Relaxed surfaces of Ca2Pd3 (R-3m)

Miller indices refer to the conventional cell with roughly a = 5.4 Å, c = 12.6 Å. A slab's termination, or an adsorbate's site, needn't be the most stable one. Unless it was free, the lattice is the bulk crystal's, which may come from another functional.

A (0001) slab (8 Ca and 12 Pd atoms), relaxed in r2SCAN+rVV10:
20
Lattice="5.3617 0 0 -2.6808 4.6434 0 0 0 30.78" pbc="T T F"
Ca 0 0 7.544
Pd 2.681 0.007 9.086
Pd 1.346 2.318 9.086
Pd 4.015 2.318 9.086
Ca 0 0 10.682
Ca 0 3.096 11.675
Pd 1.341 0.774 13.295
Pd 4.02 0.774 13.295
Pd 2.681 3.095 13.295
Ca 0 3.096 14.849
Ca 2.681 1.548 15.931
Pd 0 1.549 17.485
Pd -1.34 3.869 17.485
Pd 1.34 3.869 17.485
Ca 2.681 1.548 19.105
Ca 0 0 20.098
Pd -1.335 2.325 21.694
Pd 1.335 2.325 21.694
Pd 0 4.637 21.694
Ca 0 0 23.236

A (01-15) slab (12 Ca and 18 Pd atoms), relaxed in r2SCAN+rVV10:
30
Lattice="5.3617 0 0 2.6808 8.8068 0 0 0 28.3174" pbc="T T F"
Ca 2.77 7.146 7.53
Pd 5.453 8.643 8.553
Ca 5.454 4.179 9.187
Pd 2.772 2.232 9.647
Ca 5.452 0.792 9.919
Pd 4.111 6.783 9.91
Pd 6.795 6.784 9.912
Pd 2.772 4.679 10.76
Ca 5.452 8.73 11.681
Pd 1.413 2.683 11.955
Pd 4.13 2.683 11.956
Ca 5.452 5.41 12.233
Pd 5.452 0.649 13.081
Ca 2.771 4.614 13.845
Pd 4.112 7.413 14.159
Pd 6.793 7.413 14.158
Ca 2.771 1.404 14.472
Pd 5.452 5.37 15.236
Ca 5.452 0.608 16.085
Pd 1.413 3.336 16.362
Pd 4.13 3.336 16.362
Ca 2.771 6.096 16.636
Pd 2.772 1.34 17.558
Ca 5.452 5.227 18.398
Pd 4.114 8.042 18.406
Pd 6.792 8.043 18.407
Pd 2.772 3.786 18.67
Ca 5.454 1.84 19.131
Pd 2.772 6.183 19.764
Ca 5.45 7.679 20.788

A (10-14) slab (12 Ca and 18 Pd atoms), relaxed in r2SCAN+rVV10 with the first 10 atoms held:
30
Lattice="5.3617 0 0 0 7.4832 0 0 0 29.3663" pbc="T T F"
Pd 1.34 1.321 12.728
Pd 4.021 1.321 12.728
Ca 2.681 4.126 12.726
Ca 0 5.999 12.729
Pd 2.681 6.883 14.032
Ca 0 0.285 15.335
Ca 2.681 2.157 15.337
Pd 1.34 4.962 15.336
Pd 4.021 4.962 15.336
Pd 0 3.042 16.64
Ca 0 6.695 7.136
Ca 2.681 4.165 7.468
Pd 1.317 1.663 7.816
Pd 4.045 1.663 7.816
Pd 2.681 6.949 8.562
Pd 1.328 5.11 9.985
Pd 4.034 5.11 9.985
Ca 0 0.384 10.133
Ca 2.681 2.338 10.21
Pd 0 3.276 11.452
Pd 1.359 1.062 17.903
Pd 4.002 1.062 17.903
Ca 2.681 3.941 17.954
Ca 0 5.836 17.965
Pd 0 2.757 19.452
Pd 2.681 6.981 19.574
Pd 1.336 4.857 20.4
Pd 4.026 4.857 20.4
Ca 2.681 2.292 20.743
Ca 0 7.46 20.756

A (10-17) slab (28 Ca and 42 Pd atoms), relaxed in r2SCAN+rVV10:
70
Lattice="5.3617 0 0 0 23.2426 0 0 0 26.7764" pbc="T T F"
Ca 2.681 18.169 7.799
Ca 0 6.634 7.944
Pd 1.352 20.898 8.427
Pd 4.01 20.898 8.427
Ca 0 0.287 8.684
Pd 1.308 9.385 8.655
Pd 4.054 9.385 8.655
Ca 2.681 11.92 8.879
Ca 0 14.563 8.955
Ca 2.681 2.678 9.22
Pd 0 18.765 9.168
Pd 2.681 7.235 9.319
Pd 2.681 22.765 9.816
Pd 1.347 16.739 10.132
Pd 4.015 16.739 10.132
Pd 1.341 5.157 10.18
Pd 4.021 5.157 10.18
Pd 2.681 14.433 10.511
Pd 0 2.895 10.569
Ca 2.681 19.467 10.686
Ca 0 7.882 10.853
Ca 0 21.301 11.008
Ca 2.681 9.647 11.208
Pd 1.326 12.368 11.591
Pd 4.036 12.368 11.591
Pd 1.325 0.886 11.676
Pd 4.037 0.886 11.676
Ca 0 14.988 12.207
Ca 2.681 3.501 12.334
Pd 2.681 21.918 12.522
Pd 0 10.319 12.746
Ca 0 5.292 12.834
Ca 2.681 16.816 12.763
Pd 1.339 19.707 13.294
Pd 4.023 19.707 13.294
Pd 1.339 8.097 13.482
Pd 4.023 8.097 13.482
Ca 0 22.511 13.942
Ca 2.681 10.987 14.013
Pd 0 17.484 14.031
Pd 2.681 5.885 14.255
Ca 2.681 1.06 14.442
Ca 0 12.815 14.57
Pd 1.325 3.675 15.101
Pd 4.037 3.675 15.101
Pd 1.326 15.435 15.185
Pd 4.036 15.435 15.185
Ca 2.681 18.157 15.568
Ca 0 6.503 15.769
Ca 0 19.922 15.924
Ca 2.681 8.336 16.091
Pd 0 1.666 16.208
Pd 2.681 13.371 16.265
Pd 1.347 11.065 16.644
Pd 4.015 11.065 16.644
Pd 1.341 22.647 16.597
Pd 4.021 22.647 16.597
Pd 2.681 5.038 16.96
Pd 2.681 20.568 17.458
Ca 2.681 1.883 17.556
Pd 0 9.039 17.609
Ca 0 13.241 17.821
Ca 2.681 15.883 17.898
Ca 0 4.274 18.093
Pd 1.308 18.419 18.121
Pd 4.054 18.419 18.121
Pd 1.352 6.906 18.35
Pd 4.01 6.906 18.35
Ca 0 21.17 18.833
Ca 2.681 9.635 18.977
